Relaxed structures from a DFT study of SiF3I adsorbed on Ni-terminated δ-Ni2Si(100) (axes b < a < c)

They can include metastable forms and reference structures, such as a clean host or a free molecule. Learned potentials proposed many of the starting structures, and made any amorphous part.

A slab (F3INi48Si25), relaxed in rev-vdW-DF2 with the first 32 atoms held:
77
Lattice="10.2355 0 0 -0.551 10.2207 0 0 0 25" pbc="T T F"
Ni 0.311 1.679 6
Ni 7.85 4.234 6
Ni 5.154 6.789 6
Ni 2.457 9.344 6
Ni 4.737 0.949 6.646
Ni 2.041 3.504 6.646
Ni 9.58 6.059 6.646
Ni 6.883 8.614 6.646
Si 9.008 0.055 6.872
Si 6.311 2.61 6.872
Si 3.615 5.165 6.872
Si 0.918 7.72 6.872
Si 2.542 1.332 7.232
Si -0.155 3.887 7.232
Si 7.384 6.443 7.232
Si 4.687 8.998 7.232
Ni 8.507 2.226 7.459
Ni 5.81 4.782 7.459
Ni 3.114 7.337 7.459
Ni 0.417 9.892 7.459
Ni 6.777 0.401 8.104
Ni 4.081 2.956 8.104
Ni 1.384 5.511 8.104
Ni 8.923 8.067 8.104
Ni 0.762 2.154 8.508
Ni 8.3 4.709 8.508
Ni 5.604 7.264 8.508
Ni 2.907 9.819 8.508
Ni 9.268 0.329 9.154
Ni 6.571 2.884 9.154
Ni 3.874 5.439 9.154
Ni 1.178 7.994 9.154
Si 4.999 1.221 9.325
Si 2.297 3.781 9.331
Si 9.838 6.334 9.346
Si 7.145 8.886 9.343
Si 8.733 2.463 9.787
Si 6.032 5.016 9.789
Si 3.339 7.575 9.788
Si 0.641 10.129 9.791
Ni 2.775 1.579 9.906
Ni 0.077 4.135 9.925
Ni 7.616 6.687 9.928
Ni 4.923 9.244 9.916
Ni 7.199 0.833 10.546
Ni 1.797 5.958 10.533
Ni 9.341 8.508 10.54
Ni 4.485 3.388 10.581
Ni 0.349 1.719 11.047
Ni 7.891 4.273 11.041
Ni 5.19 6.833 11.041
Ni 2.492 9.379 11.048
Ni 4.71 0.924 11.552
Ni 2.019 3.477 11.558
Ni 9.558 6.038 11.577
Ni 6.862 8.591 11.574
Si 2.528 1.315 12.221
Ni 8.481 2.196 12.216
Si 6.244 2.541 12.202
Ni 5.789 4.763 12.209
Si 3.545 5.089 12.236
Ni 3.084 7.303 12.221
Si 4.667 8.978 12.236
Ni 0.388 9.863 12.222
Si -0.171 3.868 12.254
Si 7.37 6.428 12.259
Si 0.849 7.648 12.29
Si 8.387 10.2 12.287
Ni 6.731 0.366 12.899
Ni 1.348 5.467 12.89
Ni 8.884 8.026 12.905
Ni 4.049 2.911 12.966
F 3.155 9.904 15.435
F 6.161 0.455 15.51
I 4.013 3.018 15.526
Si 4.697 0.742 16.058
F 4.728 0.545 17.628

A slab (F3INi48Si25), relaxed in rev-vdW-DF2 with the first 32 atoms held:
77
Lattice="10.2355 0 0 -0.551 10.2207 0 0 0 25" pbc="T T F"
Ni 0.311 1.679 6
Ni 7.85 4.234 6
Ni 5.154 6.789 6
Ni 2.457 9.344 6
Ni 4.737 0.949 6.646
Ni 2.041 3.504 6.646
Ni 9.58 6.059 6.646
Ni 6.883 8.614 6.646
Si 9.008 0.055 6.872
Si 6.311 2.61 6.872
Si 3.615 5.165 6.872
Si 0.918 7.72 6.872
Si 2.542 1.332 7.232
Si -0.155 3.887 7.232
Si 7.384 6.443 7.232
Si 4.687 8.998 7.232
Ni 8.507 2.226 7.459
Ni 5.81 4.782 7.459
Ni 3.114 7.337 7.459
Ni 0.417 9.892 7.459
Ni 6.777 0.401 8.104
Ni 4.081 2.956 8.104
Ni 1.384 5.511 8.104
Ni 8.923 8.067 8.104
Ni 0.762 2.154 8.508
Ni 8.3 4.709 8.508
Ni 5.604 7.264 8.508
Ni 2.907 9.819 8.508
Ni 9.268 0.329 9.154
Ni 6.571 2.884 9.154
Ni 3.874 5.439 9.154
Ni 1.178 7.994 9.154
Si 5.001 1.22 9.331
Si 2.299 3.78 9.326
Si 9.836 6.336 9.343
Si 7.144 8.887 9.346
Si 8.733 2.464 9.788
Si 6.032 5.015 9.789
Si 3.338 7.575 9.787
Si 0.641 10.128 9.791
Ni 2.776 1.579 9.906
Ni 0.078 4.136 9.917
Ni 7.616 6.687 9.928
Ni 4.922 9.242 9.925
Ni 7.201 0.837 10.534
Ni 1.793 5.956 10.545
Ni 9.341 8.508 10.54
Ni 4.489 3.383 10.581
Ni 0.344 1.716 11.048
Ni 7.891 4.273 11.041
Ni 5.191 6.832 11.041
Ni 2.495 9.384 11.047
Ni 4.712 0.925 11.558
Ni 2.018 3.475 11.552
Ni 9.558 6.037 11.574
Ni 6.863 8.591 11.577
Si 2.525 1.317 12.221
Ni 8.475 2.195 12.221
Si 6.239 2.536 12.236
Si -0.173 3.866 12.236
Ni 5.793 4.76 12.209
Si 3.549 5.094 12.204
Ni 3.084 7.309 12.217
Ni 0.39 9.861 12.222
Si 7.371 6.428 12.26
Si 0.847 7.646 12.288
Si 4.669 8.981 12.254
Si 8.389 10.202 12.291
Ni 6.734 0.363 12.89
Ni 1.351 5.464 12.899
Ni 8.884 8.026 12.906
Ni 4.037 2.922 12.966
F 0.835 2.394 15.438
I 4.147 2.886 15.525
F 1.467 4.889 15.521
Si 1.836 3.441 16.063
F 1.641 3.454 17.634

A slab (F3INi48Si25), relaxed in rev-vdW-DF2 with the first 32 atoms held:
77
Lattice="10.2355 0 0 -0.551 10.2207 0 0 0 25" pbc="T T F"
Ni 0.311 1.679 6
Ni 7.85 4.234 6
Ni 5.154 6.789 6
Ni 2.457 9.344 6
Ni 4.737 0.949 6.646
Ni 2.041 3.504 6.646
Ni 9.58 6.059 6.646
Ni 6.883 8.614 6.646
Si 9.008 0.055 6.872
Si 6.311 2.61 6.872
Si 3.615 5.165 6.872
Si 0.918 7.72 6.872
Si 2.542 1.332 7.232
Si -0.155 3.887 7.232
Si 7.384 6.443 7.232
Si 4.687 8.998 7.232
Ni 8.507 2.226 7.459
Ni 5.81 4.782 7.459
Ni 3.114 7.337 7.459
Ni 0.417 9.892 7.459
Ni 6.777 0.401 8.104
Ni 4.081 2.956 8.104
Ni 1.384 5.511 8.104
Ni 8.923 8.067 8.104
Ni 0.762 2.154 8.508
Ni 8.3 4.709 8.508
Ni 5.604 7.264 8.508
Ni 2.907 9.819 8.508
Ni 9.268 0.329 9.154
Ni 6.571 2.884 9.154
Ni 3.874 5.439 9.154
Ni 1.178 7.994 9.154
Si 5 1.22 9.344
Si 2.302 3.775 9.323
Si 9.835 6.337 9.333
Si 7.141 8.889 9.347
Si 8.731 2.463 9.791
Si 6.037 5.02 9.784
Si 3.335 7.573 9.787
Si 0.643 10.131 9.787
Ni 2.778 1.578 9.918
Ni 0.078 4.135 9.906
Ni 7.617 6.69 9.929
Ni 4.92 9.243 9.929
Ni 7.197 0.842 10.54
Ni 4.503 3.388 10.544
Ni 9.336 8.514 10.534
Ni 1.789 5.943 10.58
Ni 0.348 1.715 11.049
Ni 7.888 4.273 11.046
Ni 5.194 6.83 11.041
Ni 2.494 9.391 11.041
Ni 2.013 3.478 11.548
Ni 4.717 0.927 11.576
Ni 9.558 6.033 11.562
Ni 6.862 8.593 11.578
Si 2.523 1.317 12.245
Ni 8.48 2.198 12.222
Si -0.169 3.872 12.222
Ni 5.785 4.753 12.212
Si 3.547 5.099 12.183
Ni 3.094 7.321 12.206
Si 0.85 7.647 12.228
Ni 0.389 9.862 12.221
Si 6.243 2.537 12.281
Si 7.368 6.424 12.259
Si 4.675 8.985 12.261
Si 8.387 10.203 12.289
Ni 6.74 0.363 12.906
Ni 4.036 2.927 12.899
Ni 8.889 8.021 12.891
Ni 1.353 5.472 12.964
F 3.859 3.362 15.517
I 1.258 5.476 15.524
F 4.598 5.826 15.65
Si 3.516 4.785 16.138
F 3.615 4.656 17.712

A slab (F3INi48Si25), relaxed in rev-vdW-DF2 with the first 32 atoms held:
77
Lattice="10.2355 0 0 -0.551 10.2207 0 0 0 25" pbc="T T F"
Ni 0.311 1.679 6
Ni 7.85 4.234 6
Ni 5.154 6.789 6
Ni 2.457 9.344 6
Ni 4.737 0.949 6.646
Ni 2.041 3.504 6.646
Ni 9.58 6.059 6.646
Ni 6.883 8.614 6.646
Si 9.008 0.055 6.872
Si 6.311 2.61 6.872
Si 3.615 5.165 6.872
Si 0.918 7.72 6.872
Si 2.542 1.332 7.232
Si -0.155 3.887 7.232
Si 7.384 6.443 7.232
Si 4.687 8.998 7.232
Ni 8.507 2.226 7.459
Ni 5.81 4.782 7.459
Ni 3.114 7.337 7.459
Ni 0.417 9.892 7.459
Ni 6.777 0.401 8.104
Ni 4.081 2.956 8.104
Ni 1.384 5.511 8.104
Ni 8.923 8.067 8.104
Ni 0.762 2.154 8.508
Ni 8.3 4.709 8.508
Ni 5.604 7.264 8.508
Ni 2.907 9.819 8.508
Ni 9.268 0.329 9.154
Ni 6.571 2.884 9.154
Ni 3.874 5.439 9.154
Ni 1.178 7.994 9.154
Si 5 1.22 9.344
Si 2.302 3.775 9.323
Si 9.835 6.337 9.333
Si 7.141 8.889 9.347
Si 8.731 2.463 9.791
Si 6.037 5.019 9.784
Si 3.335 7.572 9.788
Si 0.643 10.131 9.787
Ni 2.778 1.577 9.918
Ni 0.078 4.135 9.906
Ni 7.616 6.69 9.929
Ni 4.92 9.242 9.929
Ni 7.197 0.842 10.54
Ni 4.503 3.387 10.545
Ni 9.336 8.514 10.534
Ni 1.788 5.943 10.58
Ni 0.348 1.715 11.049
Ni 7.888 4.273 11.045
Ni 5.194 6.83 11.041
Ni 2.494 9.391 11.041
Ni 2.013 3.477 11.547
Ni 4.717 0.927 11.576
Ni 9.558 6.033 11.562
Ni 6.862 8.593 11.579
Si 2.523 1.317 12.244
Ni 8.48 2.198 12.222
Si -0.169 3.872 12.221
Ni 5.785 4.753 12.212
Si 3.547 5.098 12.182
Ni 3.094 7.321 12.207
Si 0.85 7.646 12.231
Ni 0.389 9.861 12.221
Si 6.243 2.536 12.282
Si 7.368 6.424 12.259
Si 4.675 8.985 12.261
Si 8.387 10.202 12.29
Ni 6.74 0.362 12.906
Ni 4.035 2.927 12.9
Ni 8.889 8.021 12.892
Ni 1.353 5.471 12.963
F 3.855 3.349 15.507
I 1.253 5.46 15.524
F 4.591 5.814 15.66
Si 3.511 4.767 16.138
F 3.607 4.625 17.712

A slab (F3INi48Si25), relaxed in rev-vdW-DF2 with the first 32 atoms held:
77
Lattice="10.2355 0 0 -0.551 10.2207 0 0 0 25" pbc="T T F"
Ni 0.311 1.679 6
Ni 7.85 4.234 6
Ni 5.154 6.789 6
Ni 2.457 9.344 6
Ni 4.737 0.949 6.646
Ni 2.041 3.504 6.646
Ni 9.58 6.059 6.646
Ni 6.883 8.614 6.646
Si 9.008 0.055 6.872
Si 6.311 2.61 6.872
Si 3.615 5.165 6.872
Si 0.918 7.72 6.872
Si 2.542 1.332 7.232
Si -0.155 3.887 7.232
Si 7.384 6.443 7.232
Si 4.687 8.998 7.232
Ni 8.507 2.226 7.459
Ni 5.81 4.782 7.459
Ni 3.114 7.337 7.459
Ni 0.417 9.892 7.459
Ni 6.777 0.401 8.104
Ni 4.081 2.956 8.104
Ni 1.384 5.511 8.104
Ni 8.923 8.067 8.104
Ni 0.762 2.154 8.508
Ni 8.3 4.709 8.508
Ni 5.604 7.264 8.508
Ni 2.907 9.819 8.508
Ni 9.268 0.329 9.154
Ni 6.571 2.884 9.154
Ni 3.874 5.439 9.154
Ni 1.178 7.994 9.154
Si 4.995 1.223 9.347
Si 2.303 3.775 9.344
Si 9.841 6.331 9.323
Si 7.138 8.892 9.333
Si 8.732 2.466 9.787
Si 6.035 5.018 9.791
Si 3.341 7.575 9.784
Si 0.639 10.128 9.787
Ni 2.775 1.577 9.929
Ni 0.081 4.133 9.918
Ni 7.617 6.691 9.906
Ni 4.92 9.245 9.929
Ni 7.191 0.849 10.534
Ni 4.5 3.397 10.54
Ni 1.806 5.943 10.545
Ni 9.328 8.498 10.58
Ni 0.349 1.726 11.041
Ni 7.887 4.271 11.049
Ni 5.191 6.828 11.046
Ni 2.498 9.385 11.041
Ni 9.552 6.033 11.548
Ni 4.716 0.927 11.579
Ni 2.02 3.483 11.576
Ni 6.862 8.588 11.561
Ni 8.479 2.196 12.221
Si -0.173 3.872 12.244
Ni 5.783 4.753 12.222
Si 7.37 6.427 12.221
Ni 3.089 7.308 12.212
Si 0.85 7.654 12.184
Ni 0.397 9.876 12.206
Si 8.389 10.203 12.229
Si 2.529 1.32 12.261
Si 6.242 2.537 12.29
Si 3.546 5.092 12.282
Si 4.672 8.979 12.259
Ni 6.744 0.356 12.891
Ni 4.043 2.918 12.906
Ni 1.339 5.482 12.9
Ni 8.891 8.027 12.963
F 1.143 5.895 15.507
I 8.789 8.022 15.523
F 1.894 8.354 15.671
Si 0.805 7.313 16.142
F 0.895 7.166 17.715
